Relaxed structures from a DFT study of Cr on Ga's site at the threading edge (a-type) dislocation in GaN (P63mc)

They can include metastable forms and reference structures, such as a clean host or a free molecule. Learned potentials proposed many of the starting structures, and made any amorphous part.

The defect in the dipole's cell (CrGa339N340, charge -1, net moment 4 μB), relaxed in r2SCAN:
680
Lattice="27.1054 0 -0.0001 1.511 27.6512 -0.0001 0 0 10.3674" pbc="T T T"
Ga 4.121 4.735 0
Ga 7.866 4.753 0.001
Ga 17.974 9.808 0.003
Ga 21.074 9.774 0.003
Ga 14.912 9.945 0.002
Ga 24.164 9.852 0.003
Ga 27.194 10.047 0.003
Ga 11.896 10.131 0.003
Ga 19.519 12.548 0.004
Ga 22.579 12.569 0.004
Ga 16.497 12.696 0.003
Ga 25.587 12.768 0.002
Ga 13.502 12.897 0.003
Ga 1.444 13.057 0.002
Ga 10.527 13.124 0.003
Ga 4.451 13.266 0.002
Ga 7.514 13.286 0.002
Ga 21.038 15.265 0.002
Ga 18.054 15.428 0.002
Ga 24.018 15.472 0.002
Ga 15.078 15.664 0.003
Ga 26.981 15.767 0.003
Ga 12.08 15.863 0.005
Ga 2.895 15.973 0.005
Ga 9.047 16.015 0.005
Ga 5.969 16.056 0.004
Ga 16.726 18.415 0.006
Ga 25.334 18.476 0.007
Ga 13.698 18.605 0.005
Ga 1.272 18.683 0.005
Ga 10.623 18.747 0.005
Ga 4.378 18.796 0.004
Ga 7.507 18.816 0.004
Ga 18.822 21.124 0.006
Ga 23.235 21.149 0.005
Ga 12.333 21.448 0
Ga 2.659 21.489 -0.001
Ga 9.116 21.542 0.001
Ga 5.893 21.558 0.001
Ga 17.48 23.896 0.001
Ga 24.59 23.916 0
Ga 7.506 24.286 -0.001
N 17.977 9.817 1.948
N 21.077 9.78 1.947
N 24.17 9.86 1.947
N 14.906 9.956 1.949
N 11.877 10.146 1.948
N 27.211 10.055 1.945
N 3.035 10.377 1.927
N 8.942 10.419 1.927
N 5.988 10.651 1.904
N 19.526 12.562 1.939
N 22.573 12.584 1.939
N 16.503 12.706 1.944
N 25.582 12.776 1.942
N 13.508 12.915 1.948
N 1.436 13.067 1.94
N 10.532 13.136 1.942
N 4.438 13.293 1.933
N 7.526 13.314 1.934
N 21.037 15.295 1.922
N 18.046 15.43 1.935
N 24.023 15.473 1.934
N 15.081 15.683 1.947
N 26.975 15.781 1.944
N 12.086 15.879 1.946
N 2.887 15.989 1.943
N 9.057 16.031 1.944
N 5.97 16.068 1.943
N 19.572 18.109 1.91
N 22.487 18.126 1.91
N 16.688 18.437 1.944
N 25.368 18.495 1.943
N 13.681 18.62 1.947
N 1.288 18.694 1.946
N 4.384 18.801 1.948
N 7.51 18.821 1.949
N 10.621 18.757 1.948
N 18.579 21.148 1.94
N 23.473 21.169 1.939
N 15.483 21.298 1.95
N 26.587 21.34 1.949
N 19.521 1.528 1.955
N 16.188 1.588 1.962
N 22.861 1.575 1.961
N 12.813 1.749 1.962
N 26.254 1.73 1.961
N 2.562 1.913 1.965
N 9.419 1.928 1.966
N 5.994 2.09 1.972
N 17.881 4.278 1.957
N 21.165 4.264 1.957
N 24.474 4.337 1.959
N 14.585 4.373 1.96
N 0.732 4.498 1.963
N 11.24 4.538 1.964
N 4.168 4.71 1.972
N 7.817 4.729 1.973
N 19.524 7.01 1.954
N 22.733 7.032 1.954
N 16.323 7.075 1.955
N 25.955 7.146 1.955
N 13.12 7.214 1.957
N 2.093 7.363 1.954
N 9.892 7.415 1.955
N 5.212 7.797 1.954
N 6.78 7.808 1.954
N 12.31 21.448 1.953
N 2.683 21.483 1.952
N 9.112 21.538 1.954
N 5.9 21.551 1.954
N 21.03 23.598 2.014
N 17.498 23.881 1.972
N 24.572 23.897 1.972
N 14.125 24.064 1.961
N 27.966 24.083 1.96
N 4.203 24.225 1.959
N 10.803 24.213 1.96
N 7.506 24.27 1.96
N 19.347 26.454 1.962
N 22.717 26.454 1.962
N 15.932 26.64 1.96
N 26.149 26.639 1.96
N 2.448 26.817 1.961
N 12.548 26.818 1.962
N 5.832 26.971 1.965
N 9.177 26.971 1.965
Ga 19.915 19.941 2.492
Ga 22.141 19.957 2.491
Ga 17.852 0.659 2.58
Ga 21.19 0.657 2.58
Ga 14.472 0.825 2.588
Ga 24.585 0.822 2.588
Ga 0.888 1.001 2.591
Ga 11.084 1.004 2.591
Ga 4.308 1.173 2.589
Ga 7.68 1.174 2.589
Ga 16.218 3.432 2.589
Ga 19.52 3.371 2.586
Ga 22.83 3.417 2.589
Ga 12.881 3.587 2.59
Ga 26.185 3.565 2.591
Ga 2.482 3.752 2.596
Ga 9.499 3.77 2.595
Ga 5.995 3.968 2.596
Ga 17.909 6.118 2.591
Ga 21.134 6.103 2.591
Ga 14.686 6.215 2.591
Ga 24.373 6.175 2.591
Ga 0.528 6.332 2.591
Ga 11.45 6.377 2.591
Ga 3.817 6.532 2.593
Ga 8.175 6.553 2.594
Ga 19.52 8.847 2.595
Ga 16.402 8.915 2.596
Ga 22.649 8.868 2.595
Ga 25.756 8.981 2.597
Ga 13.324 9.057 2.597
Ga 1.699 9.187 2.599
Ga 10.292 9.246 2.599
Ga 4.61 9.553 2.592
Ga 7.378 9.57 2.592
Ga 17.98 11.649 2.596
Ga 21.057 11.61 2.595
Ga 24.13 11.692 2.596
Ga 14.946 11.799 2.596
Ga 27.151 11.897 2.595
Ga 11.946 11.997 2.595
Ga 3.007 12.198 2.595
Ga 8.973 12.24 2.595
Ga 5.988 12.406 2.595
Ga 19.512 14.381 2.593
Ga 22.574 14.402 2.593
Ga 16.499 14.54 2.594
Ga 25.581 14.609 2.593
Ga 13.524 14.765 2.595
Ga 1.438 14.899 2.595
Ga 10.529 14.969 2.595
Ga 4.446 15.098 2.597
Ga 7.507 15.119 2.597
Ga 21.036 17.096 2.576
Ga 18.057 17.252 2.589
Ga 24.013 17.294 2.589
Ga 15.129 17.532 2.595
Ga 26.938 17.62 2.595
Ga 12.114 17.718 2.594
Ga 2.861 17.813 2.596
Ga 5.952 17.891 2.595
Ga 9.052 17.856 2.595
Ga 16.979 20.265 2.589
Ga 25.084 20.316 2.589
Ga 13.856 20.455 2.587
Ga 28.224 20.52 2.588
Ga 4.308 20.629 2.59
Ga 10.69 20.589 2.59
Ga 7.504 20.651 2.591
Ga 19.181 22.914 2.585
Ga 22.883 22.932 2.585
Ga 15.76 23.121 2.584
Ga 26.318 23.158 2.584
Ga 2.564 23.313 2.587
Ga 12.43 23.28 2.587
Ga 5.865 23.386 2.589
Ga 9.143 23.373 2.589
Ga 21.031 25.501 2.558
Ga 17.6 25.714 2.579
Ga 24.47 25.726 2.579
Ga 14.205 25.897 2.587
Ga 27.886 25.913 2.587
Ga 4.168 26.064 2.588
Ga 7.505 26.113 2.589
Ga 10.836 26.054 2.588
N 17.845 0.697 4.549
N 21.197 0.698 4.549
N 19.519 3.394 4.549
N 22.83 3.443 4.55
N 17.912 6.126 4.545
N 21.128 6.113 4.545
N 14.71 6.217 4.544
N 24.349 6.183 4.544
N 0.448 6.325 4.541
N 11.533 6.366 4.542
N 3.561 6.492 4.522
N 8.437 6.512 4.523
N 19.516 8.843 4.54
N 16.403 8.906 4.54
N 22.643 8.863 4.539
N 13.341 9.042 4.539
N 25.741 8.97 4.537
N 1.662 9.168 4.534
N 10.333 9.224 4.535
N 4.539 9.539 4.505
N 7.453 9.556 4.505
N 17.969 11.632 4.535
N 21.056 11.595 4.535
N 24.14 11.675 4.534
N 14.939 11.782 4.538
N 27.157 11.882 4.536
N 11.942 11.977 4.539
N 3.004 12.192 4.526
N 8.979 12.234 4.527
N 5.989 12.371 4.515
N 19.5 14.351 4.525
N 22.588 14.372 4.524
N 16.493 14.527 4.533
N 25.59 14.597 4.532
N 13.516 14.745 4.539
N 1.445 14.887 4.534
N 10.522 14.956 4.537
N 4.453 15.081 4.531
N 7.5 15.102 4.532
N 21.038 17.017 4.494
N 18.083 17.246 4.519
N 23.991 17.29 4.518
N 15.145 17.515 4.54
N 26.924 17.608 4.537
N 12.117 17.706 4.541
N 2.858 17.804 4.539
N 9.048 17.846 4.54
N 5.949 17.883 4.539
N 20.245 19.861 4.546
N 21.815 19.872 4.545
N 17.124 20.248 4.547
N 24.943 20.302 4.546
N 13.898 20.448 4.548
N 28.183 20.518 4.547
N 4.296 20.632 4.546
N 10.699 20.587 4.547
N 7.502 20.653 4.546
N 17.595 25.742 4.549
N 24.476 25.758 4.548
N 14.467 0.853 4.552
N 24.588 0.855 4.552
N 0.889 1.032 4.555
N 11.082 1.03 4.555
N 4.313 1.206 4.56
N 7.674 1.206 4.56
N 16.216 3.454 4.55
N 12.887 3.605 4.552
N 26.179 3.587 4.551
N 2.471 3.768 4.56
N 9.511 3.782 4.56
N 5.995 4.029 4.573
N 19.195 22.94 4.575
N 22.872 22.96 4.574
N 15.769 23.127 4.554
N 26.311 23.169 4.553
N 2.562 23.329 4.551
N 12.431 23.292 4.552
N 5.864 23.4 4.55
N 9.142 23.385 4.551
N 21.032 25.573 4.56
N 14.201 25.92 4.552
N 27.888 25.941 4.552
N 4.172 26.092 4.554
N 7.505 26.134 4.554
N 10.83 26.078 4.555
Ga 4.884 7.715 5.088
Ga 7.111 7.73 5.089
Ga 19.52 1.545 5.177
Ga 16.191 1.608 5.177
Ga 22.857 1.598 5.178
Ga 12.821 1.768 5.18
Ga 26.246 1.753 5.18
Ga 2.554 1.935 5.181
Ga 9.427 1.946 5.181
Ga 5.995 2.121 5.179
Ga 17.883 4.288 5.179
Ga 21.161 4.276 5.179
Ga 14.594 4.383 5.178
Ga 24.464 4.351 5.179
Ga 0.709 4.509 5.177
Ga 11.264 4.545 5.177
Ga 4.121 4.735 5.184
Ga 7.867 4.752 5.184
Ga 19.522 7.011 5.182
Ga 22.718 7.034 5.181
Ga 16.335 7.074 5.181
Ga 25.909 7.146 5.18
Ga 13.168 7.21 5.18
Ga 1.945 7.353 5.181
Ga 10.043 7.401 5.181
Ga 17.974 9.808 5.186
Ga 21.074 9.774 5.186
Ga 14.912 9.945 5.186
Ga 24.164 9.852 5.187
Ga 27.193 10.046 5.186
Ga 11.896 10.131 5.186
Ga 3.012 10.376 5.182
Ga 8.969 10.416 5.182
Ga 5.99 10.575 5.17
Ga 19.519 12.547 5.188
Ga 22.579 12.569 5.188
Ga 16.497 12.696 5.187
Ga 25.587 12.768 5.186
Ga 13.502 12.897 5.186
Ga 1.443 13.058 5.185
Ga 10.527 13.125 5.186
Ga 4.451 13.266 5.186
Ga 7.514 13.287 5.186
Ga 21.038 15.264 5.186
Ga 18.054 15.428 5.186
Ga 24.018 15.472 5.186
Ga 15.08 15.666 5.187
Ga 26.979 15.769 5.187
Ga 12.081 15.864 5.188
Ga 2.894 15.974 5.188
Ga 9.047 16.015 5.189
Ga 5.969 16.056 5.188
Ga 19.648 18.102 5.183
Ga 22.415 18.119 5.183
Ga 16.733 18.42 5.189
Ga 25.327 18.481 5.19
Ga 13.701 18.607 5.189
Ga 1.27 18.685 5.189
Ga 10.624 18.747 5.189
Ga 4.377 18.796 5.188
Ga 7.507 18.816 5.188
Ga 18.847 21.118 5.187
Ga 23.212 21.141 5.186
Ga 15.573 21.288 5.184
Ga 26.501 21.335 5.184
Ga 12.338 21.448 5.184
Ga 2.655 21.489 5.183
Ga 9.117 21.542 5.184
Ga 5.892 21.558 5.184
Ga 21.031 23.699 5.21
Ga 17.52 23.898 5.18
Ga 24.551 23.917 5.18
Ga 14.14 24.078 5.18
Ga 27.951 24.102 5.18
Ga 4.198 24.244 5.182
Ga 10.806 24.228 5.182
Ga 7.506 24.285 5.182
Ga 19.346 26.486 5.173
Ga 22.718 26.488 5.173
Ga 15.941 26.66 5.18
Ga 26.138 26.665 5.18
Ga 2.442 26.843 5.181
Ga 12.553 26.839 5.181
Ga 5.834 26.994 5.181
Ga 9.175 26.992 5.181
N 19.521 1.528 7.142
N 16.187 1.591 7.143
N 22.863 1.578 7.143
N 26.256 1.731 7.144
N 12.812 1.751 7.145
N 2.563 1.914 7.149
N 9.419 1.929 7.149
N 17.881 4.278 7.141
N 21.165 4.264 7.141
N 24.474 4.338 7.142
N 14.584 4.374 7.143
N 0.732 4.499 7.146
N 11.24 4.538 7.147
N 19.524 7.01 7.137
N 22.733 7.032 7.138
N 16.323 7.075 7.138
N 25.955 7.147 7.139
N 13.12 7.215 7.14
N 2.093 7.363 7.137
N 9.891 7.415 7.138
N 5.211 7.797 7.137
N 6.78 7.808 7.138
N 17.977 9.817 7.131
N 21.077 9.781 7.131
N 24.17 9.86 7.13
N 14.906 9.956 7.133
N 11.877 10.146 7.131
N 27.211 10.055 7.129
N 3.035 10.377 7.11
N 8.942 10.419 7.111
N 5.988 10.651 7.087
N 19.526 12.563 7.123
N 22.573 12.584 7.123
N 16.503 12.706 7.128
N 25.581 12.777 7.126
N 13.508 12.915 7.131
N 1.436 13.067 7.124
N 10.532 13.136 7.125
N 4.438 13.293 7.117
N 7.526 13.314 7.117
N 21.036 15.297 7.106
N 18.046 15.431 7.118
N 24.022 15.474 7.117
N 15.081 15.683 7.13
N 26.975 15.781 7.127
N 12.086 15.879 7.13
N 2.887 15.989 7.126
N 9.057 16.031 7.128
N 5.97 16.068 7.127
N 19.572 18.113 7.096
N 22.487 18.131 7.096
N 16.687 18.437 7.126
N 25.369 18.495 7.124
N 13.681 18.62 7.131
N 1.288 18.694 7.129
N 4.385 18.801 7.131
N 7.51 18.821 7.132
N 10.621 18.757 7.132
N 18.575 21.148 7.112
N 23.477 21.17 7.112
N 15.481 21.299 7.134
N 26.588 21.341 7.133
N 12.309 21.448 7.136
N 2.684 21.483 7.136
N 9.112 21.538 7.138
N 5.9 21.551 7.137
N 17.48 23.892 7.14
N 24.589 23.907 7.139
N 14.12 24.066 7.14
N 27.971 24.085 7.14
N 4.204 24.226 7.142
N 10.801 24.213 7.142
N 7.506 24.271 7.143
N 19.333 26.463 7.137
N 22.732 26.463 7.137
N 15.927 26.642 7.144
N 26.153 26.642 7.143
N 2.449 26.818 7.144
N 12.547 26.818 7.145
N 5.833 26.971 7.148
N 9.177 26.971 7.148
N 5.994 2.091 7.156
N 4.168 4.71 7.155
N 7.817 4.729 7.156
N 21.031 23.636 7.204
Ga 19.914 19.946 7.683
Ga 22.142 19.963 7.682
Ga 17.847 0.664 7.775
Ga 21.195 0.663 7.775
Ga 14.47 0.827 7.772
Ga 24.587 0.825 7.772
Ga 0.889 1.002 7.775
Ga 11.083 1.005 7.775
Ga 4.308 1.173 7.773
Ga 7.68 1.175 7.773
Ga 16.217 3.434 7.773
Ga 19.52 3.372 7.773
Ga 22.831 3.419 7.773
Ga 12.881 3.588 7.774
Ga 26.186 3.566 7.774
Ga 2.483 3.752 7.779
Ga 9.498 3.77 7.779
Ga 5.995 3.968 7.78
Ga 17.909 6.119 7.775
Ga 21.134 6.103 7.775
Ga 14.686 6.216 7.775
Ga 24.373 6.176 7.775
Ga 0.528 6.333 7.775
Ga 11.449 6.378 7.775
Ga 3.818 6.532 7.777
Ga 8.175 6.554 7.778
Ga 19.52 8.847 7.779
Ga 16.402 8.915 7.78
Ga 22.649 8.868 7.779
Ga 25.756 8.982 7.781
Ga 13.324 9.057 7.781
Ga 1.699 9.187 7.782
Ga 10.292 9.246 7.782
Ga 4.61 9.553 7.776
Ga 7.378 9.57 7.776
Ga 17.98 11.65 7.78
Ga 21.057 11.61 7.779
Ga 24.13 11.692 7.78
Ga 14.946 11.799 7.78
Ga 27.151 11.897 7.779
Ga 11.946 11.997 7.779
Ga 3.007 12.198 7.779
Ga 8.973 12.24 7.779
Ga 5.988 12.406 7.779
Ga 19.512 14.382 7.777
Ga 22.573 14.403 7.777
Ga 16.5 14.541 7.778
Ga 25.581 14.609 7.777
Ga 13.524 14.765 7.778
Ga 1.438 14.899 7.778
Ga 10.529 14.969 7.779
Ga 4.446 15.098 7.781
Ga 7.507 15.119 7.781
Ga 21.036 17.098 7.762
Ga 18.058 17.253 7.773
Ga 24.013 17.295 7.773
Ga 15.129 17.531 7.778
Ga 26.938 17.619 7.778
Ga 12.114 17.718 7.778
Ga 2.862 17.813 7.78
Ga 5.952 17.89 7.779
Ga 9.052 17.856 7.779
Ga 16.975 20.262 7.776
Ga 25.088 20.313 7.776
Ga 1.12 20.519 7.773
Ga 13.854 20.454 7.772
Ga 4.308 20.629 7.774
Ga 10.689 20.588 7.774
Ga 7.504 20.651 7.775
Ga 19.106 22.915 7.796
Ga 22.958 22.935 7.795
Ga 15.746 23.123 7.769
Ga 26.332 23.16 7.77
Ga 2.567 23.313 7.77
Ga 12.427 23.281 7.77
Ga 5.866 23.386 7.772
Ga 9.142 23.373 7.772
Ga 21.031 25.562 7.794
Ga 17.592 25.721 7.774
Ga 24.479 25.733 7.774
Ga 14.201 25.898 7.772
Ga 27.889 25.914 7.772
Ga 4.169 26.065 7.772
Ga 7.505 26.113 7.772
Ga 10.835 26.054 7.772
N 17.831 0.714 9.738
N 21.212 0.715 9.738
N 14.462 0.858 9.736
N 24.593 0.86 9.735
N 0.891 1.034 9.739
N 11.08 1.032 9.739
N 4.314 1.207 9.744
N 7.674 1.207 9.744
N 19.519 3.397 9.733
N 22.834 3.449 9.734
N 16.212 3.461 9.734
N 12.885 3.607 9.736
N 26.18 3.589 9.735
N 2.471 3.769 9.743
N 9.51 3.783 9.744
N 17.912 6.127 9.729
N 21.128 6.114 9.729
N 14.708 6.22 9.728
N 24.35 6.185 9.728
N 0.448 6.326 9.725
N 11.533 6.367 9.726
N 3.562 6.492 9.706
N 8.437 6.512 9.707
N 19.516 8.843 9.723
N 16.403 8.906 9.723
N 22.643 8.864 9.723
N 13.341 9.043 9.723
N 25.741 8.971 9.721
N 1.662 9.168 9.717
N 10.332 9.224 9.719
N 4.539 9.539 9.688
N 7.453 9.556 9.689
N 17.969 11.632 9.719
N 21.056 11.596 9.718
N 24.139 11.675 9.718
N 14.939 11.782 9.722
N 27.157 11.882 9.719
N 11.942 11.977 9.723
N 3.004 12.191 9.71
N 8.979 12.234 9.711
N 5.989 12.37 9.699
N 19.5 14.351 9.708
N 22.588 14.372 9.708
N 16.493 14.526 9.717
N 25.59 14.597 9.716
N 13.515 14.743 9.723
N 1.447 14.885 9.718
N 10.521 14.956 9.72
N 4.454 15.08 9.715
N 7.5 15.102 9.716
N 21.038 17.019 9.678
N 18.082 17.246 9.703
N 23.992 17.289 9.702
N 15.14 17.51 9.723
N 26.929 17.603 9.721
N 12.115 17.704 9.725
N 2.86 17.802 9.722
N 9.047 17.845 9.724
N 5.95 17.882 9.723
N 20.24 19.867 9.728
N 21.819 19.878 9.727
N 17.105 20.234 9.732
N 24.961 20.288 9.731
N 13.89 20.445 9.732
N 28.191 20.515 9.73
N 4.299 20.631 9.73
N 10.696 20.587 9.731
N 7.502 20.653 9.73
N 19.041 22.923 9.741
N 23.024 22.947 9.74
N 15.73 23.129 9.737
N 26.348 23.171 9.736
N 2.572 23.329 9.734
N 12.42 23.292 9.735
N 5.866 23.4 9.734
N 9.139 23.385 9.734
N 17.588 25.749 9.739
N 21.033 25.672 9.712
N 24.484 25.765 9.738
N 14.196 25.923 9.737
N 27.893 25.944 9.737
N 4.174 26.093 9.738
N 7.505 26.135 9.738
N 10.828 26.079 9.738
N 5.995 4.029 9.756
Ga 4.884 7.715 10.272
Ga 7.111 7.73 10.273
Cr 21.03 23.494 10.297
Ga 19.371 26.479 10.348
Ga 22.694 26.482 10.348
Ga 19.52 1.542 10.354
Ga 16.188 1.612 10.361
Ga 22.86 1.603 10.362
Ga 12.819 1.77 10.364
Ga 26.248 1.755 10.364
Ga 2.555 1.936 10.365
Ga 9.426 1.947 10.365
Ga 5.995 2.122 10.363
Ga 17.882 4.288 10.362
Ga 21.162 4.276 10.362
Ga 14.592 4.386 10.362
Ga 24.465 4.354 10.362
Ga 0.71 4.51 10.361
Ga 11.263 4.546 10.361
Ga 19.522 7.012 10.365
Ga 22.719 7.035 10.365
Ga 16.335 7.074 10.365
Ga 25.91 7.147 10.364
Ga 13.167 7.211 10.363
Ga 1.945 7.353 10.365
Ga 10.042 7.402 10.365
Ga 3.012 10.376 10.366
Ga 8.969 10.416 10.366
Ga 5.99 10.575 10.354
Ga 19.647 18.106 10.364
Ga 22.416 18.123 10.364
Ga 15.563 21.288 10.365
Ga 26.51 21.334 10.365
Ga 14.124 24.079 10.365
Ga 27.966 24.103 10.366
Ga 4.202 24.245 10.366
Ga 10.802 24.229 10.366
Ga 15.941 26.664 10.363
Ga 26.139 26.669 10.363
Ga 2.444 26.845 10.365
Ga 12.552 26.841 10.365
Ga 5.835 26.995 10.365
Ga 9.175 26.993 10.365
